Relaxed surfaces of Pa2GeSe (I41/amd)

Miller indices refer to the conventional cell with roughly a = 5.8 Å, c = 11.6 Å. A slab's termination, or an adsorbate's site, needn't be the most stable one. Unless it was free, the lattice is the bulk crystal's, which may come from another functional.

A (001) slab (4 Ge, 8 Pa and 4 Se atoms), relaxed in RPBE:
16
Lattice="5.8346 0 0 0 5.8346 0 0 0 24.2893" pbc="T T F"
Se 0 1.459 7.511
Ge 2.917 4.376 7.493
Pa 2.917 1.459 7.98
Pa 0 4.376 7.971
Pa 2.917 4.376 10.538
Pa 0 1.459 10.574
Ge 2.917 1.459 10.821
Se 0 4.376 10.813
Ge 0 1.459 13.469
Se 2.917 4.376 13.476
Pa 2.917 1.459 13.715
Pa 0 4.376 13.751
Pa 0 1.459 16.31
Pa 2.917 4.376 16.318
Se 2.917 1.459 16.779
Ge 0 4.376 16.797

A (001) slab with H added as an adsorbate (4 Ge, 1 H, 8 Pa and 4 Se atoms), relaxed in RPBE with the first 8 atoms held:
17
Lattice="5.8346 0 0 0 5.8346 0 0 0 24.2893" pbc="T T F"
Ge 2.917 4.376 6.243
Se 0 1.459 6.261
Pa 2.917 1.459 6.73
Pa 0 4.376 6.721
Pa 0 1.459 9.324
Pa 2.917 4.376 9.288
Ge 2.917 1.459 9.571
Se 0 4.376 9.563
Ge 0.01 1.485 12.243
Se 2.888 4.367 12.251
Pa 2.924 1.451 12.455
Pa 5.806 4.403 12.478
Pa 5.691 1.358 15.098
Pa 3.013 4.521 15.109
Ge 0.148 4.226 15.441
Se 2.749 1.625 15.452
H 4.571 5.638 16.164
